Relaxed structures from a DFT study of these cases:
- pentakis(dimethylamido)tantalum adsorbed on a full inhibitor layer of butanethiol (bound by BuSH → C4H9S* + ½ H2; 5.7 per nm²) on bare Ru(0001)
- the reaction Ta(NMe2)5 → C10H29N5Ta* + H* (by C-H scission; Ta(NMe2)5 = pentakis(dimethylamido)tantalum) at a full inhibitor layer of butanethiol (bound by BuSH → C4H9S* + ½ H2; 5.7 per nm²) on bare Ru(0001)
- the reaction Ta(NMe2)5 → Ta(NMe2)4* + NMe2* (Ta(NMe2)5 = pentakis(dimethylamido)tantalum) at a full inhibitor layer of butanethiol (bound by BuSH → C4H9S* + ½ H2; 5.7 per nm²) on bare Ru(0001)
- the reaction [C4H9S]* + Ta(NMe2)5 → NMe2* + [C4H9S]Ta(NMe2)4 (Ta(NMe2)5 = pentakis(dimethylamido)tantalum) at a full inhibitor layer of butanethiol (bound by BuSH → C4H9S* + ½ H2; 5.7 per nm²) on bare Ru(0001)
- pentakis(dimethylamido)tantalum adsorbed on a full inhibitor layer of butanethiol (bound by BuSH → C4H9S* + ½ H2; 5.7 per nm²), less one molecule per cell, on bare Ru(0001)
- the reaction Ta(NMe2)5 → C10H29N5Ta* + H* (by C-H scission; Ta(NMe2)5 = pentakis(dimethylamido)tantalum) at a full inhibitor layer of butanethiol (bound by BuSH → C4H9S* + ½ H2; 5.7 per nm²), less one molecule per cell, on bare Ru(0001)
- the reaction [C4H9S]* + Ta(NMe2)5 → NMe2* + [C4H9S]Ta(NMe2)4 (Ta(NMe2)5 = pentakis(dimethylamido)tantalum) at a full inhibitor layer of butanethiol (bound by BuSH → C4H9S* + ½ H2; 5.7 per nm²), less one molecule per cell, on bare Ru(0001)
- the reaction Ta(NMe2)5 → Ta(NMe2)4* + NMe2* (Ta(NMe2)5 = pentakis(dimethylamido)tantalum) at a full inhibitor layer of butanethiol (bound by BuSH → C4H9S* + ½ H2; 5.7 per nm²), less one molecule per cell, on bare Ru(0001)

They can include metastable forms and reference structures, such as a clean host or a free molecule. Learned potentials proposed many of the starting structures, and made any amorphous part.

A slab (C46H111N5Ru100S9Ta), relaxed in r2SCAN+rVV10 with the first 50 atoms held:
272
Lattice="13.485 0 0 -6.7425 11.6784 0 0 0 35" pbc="T T F"
Ru 0 1.557 6
Ru 2.697 1.557 6
Ru 5.394 1.557 6
Ru 8.091 1.557 6
Ru 10.788 1.557 6
Ru -1.349 3.893 6
Ru 1.348 3.893 6
Ru 4.045 3.893 6
Ru 6.742 3.893 6
Ru 9.439 3.893 6
Ru -2.697 6.229 6
Ru 0 6.229 6
Ru 2.697 6.229 6
Ru 5.394 6.229 6
Ru 8.091 6.229 6
Ru -4.046 8.564 6
Ru -1.349 8.564 6
Ru 1.348 8.564 6
Ru 4.045 8.564 6
Ru 6.742 8.564 6
Ru -5.394 10.9 6
Ru -2.697 10.9 6
Ru 0 10.9 6
Ru 2.697 10.9 6
Ru 5.394 10.9 6
Ru 1.348 0.779 8.126
Ru 4.045 0.779 8.126
Ru 6.742 0.779 8.126
Ru 9.439 0.779 8.126
Ru 12.136 0.779 8.126
Ru 0 3.114 8.126
Ru 2.697 3.114 8.126
Ru 5.394 3.114 8.126
Ru 8.091 3.114 8.126
Ru 10.788 3.114 8.126
Ru -1.349 5.45 8.126
Ru 1.348 5.45 8.126
Ru 4.045 5.45 8.126
Ru 6.742 5.45 8.126
Ru 9.439 5.45 8.126
Ru -2.697 7.786 8.126
Ru 0 7.786 8.126
Ru 2.697 7.786 8.126
Ru 5.394 7.786 8.126
Ru 8.091 7.786 8.126
Ru -4.046 10.121 8.126
Ru -1.349 10.121 8.126
Ru 1.348 10.121 8.126
Ru 4.045 10.121 8.126
Ru 6.742 10.121 8.126
Ru 2.69 1.569 10.25
Ru 5.388 1.556 10.236
Ru 8.087 1.551 10.238
Ru 10.783 1.559 10.239
Ru -1.358 3.895 10.248
Ru 1.356 3.884 10.25
Ru 6.735 3.899 10.244
Ru -2.701 6.234 10.232
Ru -0.008 6.223 10.232
Ru 8.09 6.229 10.242
Ru -4.051 8.569 10.239
Ru -1.347 8.557 10.242
Ru 1.354 8.555 10.248
Ru 4.051 8.564 10.236
Ru -2.708 10.902 10.239
Ru 0.003 10.905 10.244
Ru 2.702 10.9 10.231
Ru 0.009 1.554 10.258
Ru 4.04 3.893 10.256
Ru 9.445 3.895 10.251
Ru 2.697 6.23 10.259
Ru 5.4 6.24 10.253
Ru 6.736 8.57 10.269
Ru -5.392 10.902 10.264
Ru 5.397 10.9 10.258
Ru 1.353 0.783 12.342
Ru 4.051 0.773 12.292
Ru 6.772 0.773 12.313
Ru 9.433 0.769 12.292
Ru 12.127 0.78 12.315
Ru -0.007 3.138 12.318
Ru 5.398 3.096 12.312
Ru 10.776 3.113 12.319
Ru 8.073 3.15 12.295
Ru -1.338 5.438 12.304
Ru 4.047 5.422 12.316
Ru 9.413 5.432 12.323
Ru 1.333 5.478 12.296
Ru 6.752 5.465 12.281
Ru -2.68 7.746 12.307
Ru 0.007 7.796 12.317
Ru 2.701 7.771 12.324
Ru 8.086 7.774 12.319
Ru -4.019 10.121 12.327
Ru -1.34 10.116 12.299
Ru 1.342 10.131 12.31
Ru 4.043 10.115 12.315
Ru 6.746 10.174 12.35
Ru 2.685 3.146 12.352
Ru 5.427 7.771 12.351
S 5.366 1.495 14.041
S -4.023 8.491 14.018
S 4.022 8.57 14.025
S 0.018 9.322 14.042
S 10.657 1.562 14.068
S -0.17 4.611 14.125
S 3.594 4.29 14.296
S 8.523 4.389 14.259
S -5.874 11.319 14.317
H 6.248 4.653 15.115
H 7.111 6.202 15.092
H 2.066 5.991 15.205
H -0.095 1.642 15.276
H -2.209 4.227 15.312
C 7.203 5.139 15.338
H 8.66 1.372 15.369
H 3.544 1.719 15.522
C -0.039 0.607 15.619
C 9.71 1.232 15.638
C -1.2 4.468 15.649
C 2.851 5.349 15.613
H 12.43 0.215 15.695
C 4.539 1.292 15.675
H 4.429 0.212 15.812
H 9.887 0.168 15.82
C -4.502 8.235 15.775
H 7.911 8.446 15.788
C 3.846 8.854 15.843
H 3.701 5.977 15.906
H -1.638 6.543 15.92
C 0.176 9.094 15.856
H 3.209 9.738 15.926
H 5.763 9.79 15.916
H 9.141 7.168 15.955
H 1.032 8.431 15.995
H -0.795 3.618 16.205
H 3.308 7.994 16.246
H -0.726 8.56 16.162
H -0.435 11.11 16.161
H 1.283 10.868 16.335
H 5.756 8.121 16.44
C -1.154 5.732 16.48
C 5.196 9.059 16.5
H -3.892 10.152 16.508
H 5.286 3.049 16.626
H 9.863 3.123 16.621
H 1.413 4.061 16.56
H -0.11 6.034 16.627
C 0.311 10.426 16.57
H 1.737 0.852 16.8
H 6.329 1.648 16.821
C 5.279 1.968 16.807
C 10.123 2.08 16.819
C 2.378 4.524 16.796
C 7.628 4.925 16.783
H -2.698 8.884 16.76
C -3.772 9.099 16.782
C 0.716 0.473 16.931
H 11.208 2.043 16.945
H 8.682 5.209 16.89
H 3.079 3.698 16.967
H 7.578 3.857 17.026
H -5.925 11.09 17.185
H 6.873 6.786 17.515
H -2.908 5.458 17.704
H 5.747 5.455 17.696
H -0.026 2.274 17.846
C -1.824 5.538 17.84
C 6.807 5.727 17.782
H 1.674 6.25 17.878
H 8.362 1.637 17.985
C 5.073 9.513 17.956
H 4.411 10.389 17.994
C 0.049 1.207 18.091
C 9.452 1.619 18.11
H 3.548 1.843 18.071
C 2.281 5.357 18.071
H 8.063 9.008 18.147
C 0.134 10.31 18.082
H 12.507 0.845 18.209
C 4.626 1.665 18.152
C -4.338 8.848 18.18
H 9.715 0.57 18.303
H -1.508 4.578 18.266
H 3.282 5.725 18.324
H 1.211 8.439 18.325
H -0.864 9.909 18.291
H 6.047 9.867 18.308
H 4.741 0.599 18.377
H -1.745 7.633 18.398
H -4.201 7.792 18.44
H 0.158 11.314 18.518
H 3.598 8.038 18.578
H 2.184 9.88 18.616
C -1.5 6.656 18.821
C 1.19 9.445 18.75
H 5.264 7.591 18.926
C 4.565 8.428 18.896
H 0.695 4.233 19.034
H -3.789 10.785 18.975
H 5.007 3.57 19.107
H -0.435 6.662 19.066
H 9.52 3.512 19.166
C 7.297 5.533 19.209
H 1.849 1.313 19.299
C 5.196 2.508 19.282
C 9.853 2.48 19.3
C 1.706 4.586 19.251
H 8.343 5.84 19.3
C -3.73 9.732 19.259
C 0.799 1.033 19.403
H 6.28 2.376 19.356
H 10.939 2.497 19.419
H -2.678 9.491 19.428
H 2.318 3.71 19.478
H 7.239 4.485 19.505
H -5.977 11.672 19.738
H -2.058 6.549 19.756
H 1.013 9.343 19.823
H 6.717 6.115 19.93
H 4.448 8.804 19.914
H 0.373 1.653 20.194
H 9.42 2.105 20.233
H 4.762 2.243 20.249
H 1.658 5.202 20.152
H -4.253 9.612 20.211
H 4.079 11.21 20.184
H 6.969 0.739 20.796
H 11.755 0.867 20.875
H 1.748 11.512 20.872
C 4.634 11.545 21.076
H 5.494 10.863 21.183
C 7.609 0.121 21.443
H -0.895 3.281 21.366
H 7.8 3.173 21.529
H 8.738 4.673 21.582
H 2.822 9.731 21.72
H 0.29 10.89 21.675
H 11.092 4.047 21.921
C 8.2 3.935 22.199
C -1.5 3.522 22.256
N 3.804 11.541 22.255
H -0.046 1.334 22.468
N 7.981 0.834 22.644
C 3.367 10.194 22.559
H 6.16 1.932 22.672
H 7.354 4.467 22.661
H 4.23 9.547 22.776
H -0.895 4.208 22.868
N 11.63 2.328 22.991
N 9.06 3.344 23.194
C 6.787 1.306 23.324
Ta 9.813 1.457 23.284
C -0.655 1.589 23.347
H 2.707 10.18 23.428
H 6.168 0.455 23.645
H 10.046 5.181 23.616
H 12.577 0.658 23.858
H -0.021 2.187 24.017
C 9.521 4.356 24.124
H 7.045 1.893 24.207
H 8.672 4.799 24.665
H 10.207 3.934 24.859
H 1.433 11.339 25.085
N 9.834 0.948 25.201
H 11.492 2.136 25.711
C 8.898 0.023 25.815
C 10.781 1.456 26.177
H 2.68 10.835 26.241
H 8.344 0.508 26.632
H 11.347 0.636 26.641
H 10.265 1.996 26.983

A slab (C46H111N5Ru100S9Ta), relaxed in r2SCAN+rVV10 with the first 50 atoms held:
272
Lattice="13.485 0 0 -6.7425 11.6784 0 0 0 35" pbc="T T F"
Ru 0 1.557 6
Ru 2.697 1.557 6
Ru 5.394 1.557 6
Ru 8.091 1.557 6
Ru 10.788 1.557 6
Ru -1.349 3.893 6
Ru 1.348 3.893 6
Ru 4.045 3.893 6
Ru 6.742 3.893 6
Ru 9.439 3.893 6
Ru -2.697 6.229 6
Ru 0 6.229 6
Ru 2.697 6.229 6
Ru 5.394 6.229 6
Ru 8.091 6.229 6
Ru -4.046 8.564 6
Ru -1.349 8.564 6
Ru 1.348 8.564 6
Ru 4.045 8.564 6
Ru 6.742 8.564 6
Ru -5.394 10.9 6
Ru -2.697 10.9 6
Ru 0 10.9 6
Ru 2.697 10.9 6
Ru 5.394 10.9 6
Ru 1.348 0.779 8.126
Ru 4.045 0.779 8.126
Ru 6.742 0.779 8.126
Ru 9.439 0.779 8.126
Ru 12.136 0.779 8.126
Ru 0 3.114 8.126
Ru 2.697 3.114 8.126
Ru 5.394 3.114 8.126
Ru 8.091 3.114 8.126
Ru 10.788 3.114 8.126
Ru -1.349 5.45 8.126
Ru 1.348 5.45 8.126
Ru 4.045 5.45 8.126
Ru 6.742 5.45 8.126
Ru 9.439 5.45 8.126
Ru -2.697 7.786 8.126
Ru 0 7.786 8.126
Ru 2.697 7.786 8.126
Ru 5.394 7.786 8.126
Ru 8.091 7.786 8.126
Ru -4.046 10.121 8.126
Ru -1.349 10.121 8.126
Ru 1.348 10.121 8.126
Ru 4.045 10.121 8.126
Ru 6.742 10.121 8.126
Ru 5.388 1.555 10.237
Ru 8.087 1.552 10.239
Ru 10.784 1.559 10.239
Ru -1.358 3.894 10.248
Ru 6.734 3.9 10.244
Ru -2.701 6.235 10.232
Ru -0.009 6.223 10.232
Ru 8.09 6.23 10.243
Ru -4.051 8.569 10.24
Ru -1.347 8.557 10.243
Ru 1.354 8.555 10.247
Ru 4.052 8.564 10.235
Ru -2.708 10.903 10.239
Ru 0.004 10.905 10.245
Ru 2.702 10.9 10.232
Ru 0.01 1.554 10.259
Ru 2.69 1.568 10.25
Ru 1.356 3.883 10.25
Ru 4.041 3.893 10.255
Ru 9.445 3.895 10.251
Ru 2.697 6.23 10.259
Ru 5.399 6.241 10.253
Ru 6.736 8.57 10.269
Ru -5.392 10.903 10.265
Ru 5.398 10.9 10.258
Ru 1.353 0.784 12.343
Ru 4.053 0.774 12.293
Ru 6.771 0.773 12.314
Ru 9.434 0.77 12.293
Ru 12.127 0.781 12.315
Ru -0.007 3.138 12.319
Ru 5.398 3.095 12.311
Ru 10.776 3.112 12.318
Ru 8.072 3.152 12.295
Ru -1.338 5.438 12.304
Ru 4.047 5.422 12.316
Ru 9.412 5.434 12.323
Ru 1.333 5.477 12.295
Ru 6.752 5.465 12.281
Ru -2.68 7.746 12.309
Ru 0.006 7.796 12.317
Ru 2.702 7.77 12.323
Ru 8.087 7.775 12.319
Ru -4.02 10.12 12.327
Ru -1.34 10.117 12.299
Ru 1.343 10.13 12.311
Ru 4.043 10.115 12.314
Ru 6.747 10.174 12.349
Ru 2.685 3.146 12.353
Ru 5.427 7.771 12.351
S 5.366 1.497 14.046
S -4.027 8.492 14.022
S 4.019 8.57 14.025
S 0.016 9.323 14.04
S 10.658 1.563 14.069
S -0.171 4.611 14.125
S 3.589 4.293 14.296
S 8.519 4.391 14.259
S -5.874 11.321 14.318
H 6.235 4.649 15.091
H 7.094 6.2 15.081
H 2.062 5.998 15.201
H -0.065 1.652 15.291
H -2.221 4.237 15.298
C 7.186 5.137 15.325
H 8.658 1.361 15.366
H 3.522 1.697 15.507
C -0.034 0.612 15.623
C 9.709 1.232 15.638
C -1.213 4.471 15.643
C 2.84 5.35 15.611
H 12.426 0.241 15.682
C 4.52 1.282 15.672
H 4.422 0.201 15.808
H 9.895 0.17 15.826
C -4.528 8.238 15.775
H 7.888 8.465 15.781
C 3.823 8.855 15.839
H 3.691 5.972 15.913
H -1.629 6.55 15.911
C 0.158 9.11 15.857
H 3.171 9.729 15.912
H 5.717 9.831 15.934
H 9.097 7.168 15.952
H 0.996 8.426 16.009
H -0.381 11.154 16.12
H -0.817 3.617 16.2
H 3.294 7.988 16.24
H -0.76 8.603 16.161
H 5.743 8.159 16.449
H 1.319 10.846 16.353
H 1.387 4.068 16.541
C -1.164 5.733 16.476
C 5.162 9.085 16.509
H -3.899 10.142 16.528
H 5.243 3.047 16.627
H 9.854 3.13 16.609
H -0.12 6.022 16.641
C 0.323 10.445 16.56
H 1.733 0.805 16.826
H 6.286 1.651 16.85
C 5.237 1.967 16.814
C 10.109 2.088 16.817
C 2.355 4.521 16.786
C 7.592 4.921 16.775
H -2.717 8.859 16.762
C -3.789 9.084 16.79
C 0.703 0.446 16.941
H 8.641 5.218 16.901
H 11.192 2.049 16.958
H 3.046 3.688 16.955
H 7.553 3.85 17.01
H -5.962 11.058 17.182
H 6.795 6.766 17.502
H 5.689 5.415 17.659
H -2.941 5.491 17.672
C -1.858 5.545 17.825
C 6.743 5.705 17.763
H -0.017 2.249 17.87
H 1.667 6.249 17.879
H 8.331 1.662 17.962
H 3.482 1.847 18.046
C 5.016 9.528 17.965
H 4.346 10.398 18.001
C 0.037 1.178 18.103
C 9.419 1.636 18.102
C 4.559 1.668 18.147
C 2.257 5.344 18.068
C 0.093 10.353 18.067
H 12.488 0.832 18.208
H -1.572 4.575 18.249
C -4.347 8.823 18.189
H 8.054 8.995 18.169
H -0.924 9.989 18.246
H 9.671 0.586 18.3
H 3.261 5.694 18.336
H 5.983 9.887 18.333
H 4.667 0.603 18.376
H -1.726 7.634 18.394
H -4.219 7.763 18.434
H 1.106 8.452 18.357
H 0.138 11.361 18.494
H 3.542 8.041 18.562
H 2.108 9.866 18.683
C -1.523 6.648 18.819
C 1.097 9.46 18.778
H 5.206 7.598 18.92
C 4.504 8.433 18.892
H 0.637 4.248 19.007
H -3.795 10.745 19.018
H 4.92 3.574 19.109
H -0.464 6.619 19.088
H 9.484 3.531 19.155
C 1.657 4.57 19.233
C 7.212 5.512 19.197
H 1.825 1.247 19.333
C 5.108 2.512 19.287
C 9.809 2.497 19.295
H 8.243 5.858 19.314
C -3.717 9.686 19.272
C 0.771 0.976 19.421
H 6.191 2.382 19.379
H 10.894 2.508 19.428
H 2.244 3.673 19.447
H -2.658 9.453 19.403
H 7.189 4.459 19.479
H -2.105 6.556 19.74
H -6.018 11.61 19.739
H 0.874 9.367 19.843
H 6.596 6.061 19.914
H 4.377 8.8 19.912
H 1.623 5.171 20.144
H 0.341 1.587 20.218
H 9.363 2.126 20.222
H 4.657 2.245 20.246
H -4.208 9.536 20.236
H 3.963 11.226 20.178
H 6.839 0.77 20.846
H 11.673 0.85 20.886
H 1.612 11.53 20.896
C 4.524 11.537 21.076
H 5.363 10.831 21.18
H -0.946 3.227 21.363
C 7.485 0.145 21.482
H 7.711 3.173 21.537
H 8.669 4.66 21.542
H 2.691 9.743 21.708
H 0.163 10.919 21.723
H 11.054 4.025 21.905
C -1.549 3.488 22.248
C 8.133 3.943 22.183
N 3.691 11.541 22.252
H -0.143 1.264 22.482
H 7.303 4.496 22.649
C 3.235 10.199 22.551
N 7.884 0.854 22.677
H 6.085 1.987 22.734
H 4.09 9.543 22.772
H -0.934 4.17 22.854
N 11.559 2.308 22.994
N 9.002 3.361 23.177
Ta 9.728 1.466 23.289
C 6.705 1.342 23.374
C -0.74 1.551 23.36
H 2.57 10.191 23.415
H 10.004 5.199 23.554
H 6.073 0.501 23.693
H 12.477 0.638 23.894
H -0.087 2.151 24.011
C 9.482 4.386 24.082
H 6.984 1.916 24.259
H 8.643 4.843 24.627
H 10.175 3.971 24.816
H 1.37 11.339 25.106
N 9.756 0.968 25.21
H 11.405 2.174 25.71
C 8.834 0.034 25.831
C 10.698 1.493 26.182
H 2.629 10.854 26.257
H 8.28 0.515 26.649
H 11.269 0.681 26.654
H 10.177 2.037 26.982

A slab (C42H102N5Ru100S8Ta), relaxed in r2SCAN+rVV10 with the first 50 atoms held:
258
Lattice="13.485 0 0 -6.7425 11.6784 0 0 0 32.5" pbc="T T F"
Ru 0 1.557 6
Ru 2.697 1.557 6
Ru 5.394 1.557 6
Ru 8.091 1.557 6
Ru 10.788 1.557 6
Ru -1.349 3.893 6
Ru 1.348 3.893 6
Ru 4.045 3.893 6
Ru 6.742 3.893 6
Ru 9.439 3.893 6
Ru -2.697 6.229 6
Ru 0 6.229 6
Ru 2.697 6.229 6
Ru 5.394 6.229 6
Ru 8.091 6.229 6
Ru -4.046 8.564 6
Ru -1.349 8.564 6
Ru 1.348 8.564 6
Ru 4.045 8.564 6
Ru 6.742 8.564 6
Ru -5.394 10.9 6
Ru -2.697 10.9 6
Ru 0 10.9 6
Ru 2.697 10.9 6
Ru 5.394 10.9 6
Ru 1.348 0.779 8.126
Ru 4.045 0.779 8.126
Ru 6.742 0.779 8.126
Ru 9.439 0.779 8.126
Ru 12.136 0.779 8.126
Ru 0 3.114 8.126
Ru 2.697 3.114 8.126
Ru 5.394 3.114 8.126
Ru 8.091 3.114 8.126
Ru 10.788 3.114 8.126
Ru -1.349 5.45 8.126
Ru 1.348 5.45 8.126
Ru 4.045 5.45 8.126
Ru 6.742 5.45 8.126
Ru 9.439 5.45 8.126
Ru -2.697 7.786 8.126
Ru 0 7.786 8.126
Ru 2.697 7.786 8.126
Ru 5.394 7.786 8.126
Ru 8.091 7.786 8.126
Ru -4.046 10.121 8.126
Ru -1.349 10.121 8.126
Ru 1.348 10.121 8.126
Ru 4.045 10.121 8.126
Ru 6.742 10.121 8.126
Ru 5.388 1.559 10.234
Ru 8.093 1.555 10.239
Ru 10.791 1.558 10.232
Ru -1.358 3.89 10.246
Ru 6.739 3.9 10.247
Ru -2.707 6.243 10.232
Ru -0.005 6.225 10.233
Ru -4.047 8.569 10.237
Ru 4.051 8.561 10.234
Ru -2.7 10.907 10.236
Ru 0.005 10.905 10.247
Ru 2.704 10.904 10.24
Ru 0.009 1.547 10.254
Ru 2.685 1.559 10.256
Ru 1.358 3.884 10.255
Ru 4.042 3.891 10.258
Ru 9.445 3.895 10.255
Ru 2.695 6.23 10.268
Ru 5.398 6.235 10.253
Ru 8.093 6.231 10.254
Ru -1.356 8.557 10.257
Ru 1.354 8.555 10.251
Ru 6.744 8.563 10.259
Ru -5.389 10.907 10.251
Ru 5.397 10.9 10.263
Ru 12.189 0.743 12.35
Ru 1.349 0.778 12.302
Ru 4.029 0.767 12.317
Ru 6.789 0.778 12.309
Ru 9.454 0.769 12.3
Ru 0.009 3.122 12.319
Ru 5.412 3.106 12.314
Ru 10.79 3.099 12.323
Ru 8.09 3.158 12.312
Ru -1.357 5.449 12.292
Ru 4.039 5.42 12.334
Ru 9.427 5.422 12.323
Ru 1.324 5.47 12.31
Ru 6.741 5.467 12.281
Ru -2.698 7.767 12.331
Ru 0.004 7.804 12.324
Ru 2.704 7.771 12.33
Ru 5.429 7.765 12.342
Ru 8.068 7.788 12.337
Ru -4.041 10.134 12.306
Ru -1.342 10.115 12.306
Ru 1.347 10.132 12.317
Ru 4.049 10.129 12.319
Ru 6.764 10.158 12.287
Ru 2.696 3.134 12.362
S 5.402 1.501 14.008
S 4.063 8.56 14.011
S 10.772 1.487 14.064
S -0.217 4.617 14.084
S -4.09 8.629 14.073
S 0.009 9.331 14.057
S 3.554 4.254 14.317
S 8.679 4.344 14.283
H 7.183 6.213 14.814
H -4.385 11.369 14.783
H -5.94 10.682 15.179
H 6.477 4.645 15.259
C 7.394 5.24 15.275
H 2.285 6.071 15.337
H 8.843 1.101 15.41
H -2.02 3.889 15.44
C 9.905 0.944 15.618
C 2.523 5.046 15.633
C -4.924 10.823 15.573
H 3.845 1.824 15.742
H 1.658 1.856 15.656
C -1.081 4.385 15.694
H 1.591 4.485 15.682
C -4.256 9.475 15.74
H 3.349 11.546 15.666
C 4.85 1.396 15.756
H -1.961 6.329 15.781
C 3.989 8.48 15.846
C 0.028 9.019 15.875
H 4.77 0.325 15.964
H 0.719 8.185 16.019
H 0.1 1.231 16.146
H 4.04 7.415 16.085
H -0.981 8.672 16.115
H 2.998 8.855 16.118
H -3.23 9.568 16.11
H 6.065 8.876 16.194
H -0.111 11.121 16.24
H -0.461 3.702 16.283
H 5.058 10.306 16.281
C -1.313 5.7 16.406
H -4.809 8.788 16.39
C 1.132 1.366 16.484
H 5.728 3.188 16.517
H -0.362 6.233 16.516
C 5.095 9.244 16.548
H 1.477 10.461 16.533
H 6.781 1.786 16.64
H 8.884 5.981 16.623
C 5.74 2.118 16.744
H 10.101 2.745 16.739
C 7.944 5.418 16.68
C 0.409 10.259 16.665
C 1.767 0.02 16.819
C 10.352 1.686 16.858
H 4.242 5.421 16.868
H 11.442 1.631 16.969
C 3.252 4.963 16.959
H 8.196 4.434 17.1
H 2.781 0.165 17.212
H 3.427 3.909 17.205
H 6.708 7.099 17.155
H 1.131 2.045 17.342
H 6.039 5.56 17.649
C 6.969 6.134 17.601
H -5.542 11.201 17.609
H 10.627 4.901 17.673
C -1.941 5.489 17.782
H 8.6 1.069 17.941
H 2.354 6.693 17.856
H -2.938 7.413 17.887
C 9.678 1.15 18.118
H 1.47 5.205 18.142
C 2.481 5.63 18.091
C 4.977 9.065 18.062
C 5.25 1.881 18.169
H 4.188 2.15 18.23
C 0.08 10.139 18.154
H 10.03 0.13 18.321
H 4.905 7.995 18.289
H -0.996 9.953 18.27
H 5.298 0.81 18.389
H -1.265 4.887 18.402
H 0.695 8.07 18.444
H 4.035 9.509 18.404
C -2.254 6.803 18.486
H 7.09 9.274 18.472
H -1.348 7.39 18.646
H 0.277 11.103 18.635
H 6.165 10.76 18.706
H 1.946 9.254 18.805
C 6.139 9.674 18.83
C 0.873 9.057 18.874
H 5.937 3.739 19.043
C 7.511 6.341 19.006
H 8.408 6.965 18.992
H -4.063 9.94 19.121
H 7.096 2.416 19.177
C 6.032 2.664 19.213
H 9.53 3.046 19.154
C 9.934 2.044 19.324
C 3.173 5.481 19.44
H 4.179 5.911 19.415
H 1.357 0.758 19.481
H -0.175 1.645 19.469
H 11.006 2.154 19.507
H 7.78 5.387 19.469
H -2.72 6.638 19.46
H 6.776 6.83 19.649
H 3.277 4.426 19.712
H 3.528 0.468 19.804
H 1.312 2.48 19.925
H 0.61 9.008 19.933
H 6.071 9.463 19.901
C 0.78 1.517 20.005
H 9.479 1.645 20.233
H 5.673 2.453 20.223
H 2.617 5.98 20.236
C -4.018 9.661 20.186
H -4.748 8.871 20.36
H -3.011 9.249 20.36
H 11.81 0.022 20.731
C 3.487 0.128 20.848
N -4.273 10.793 21.048
H -2.259 11.408 21.094
H 4.096 10.307 21.239
N 0.569 1.136 21.381
H 3.305 1.002 21.474
H -1.216 2.276 21.544
C 4.644 11.195 21.599
H 7.27 7.239 21.848
C -0.25 2.134 22.05
H 10.639 0.184 22.055
H 0.257 3.11 22.057
H 5.928 8.368 22.128
H -4.013 7.8 22.416
Ta -5.796 11.064 22.364
C 6.86 7.988 22.542
N 5.674 10.846 22.549
N 7.801 9.064 22.758
H -0.451 1.846 23.083
C -4.399 8.514 23.158
H 2.213 1.989 23.267
H -3.657 9.304 23.283
H 6.632 7.455 23.479
H 4.453 9.397 23.519
C 5.081 10.274 23.741
N 1.686 0.112 24.058
H -4.486 7.972 24.111
C 2.287 1.428 24.197
H 4.436 11.011 24.242
H 5.848 9.958 24.449
H 3.347 1.349 24.473
H 1.784 2.005 24.986
H -5.439 10.076 25.214
C -5.015 11.073 25.321
H -3.981 10.969 25.679
H -5.579 11.61 26.096
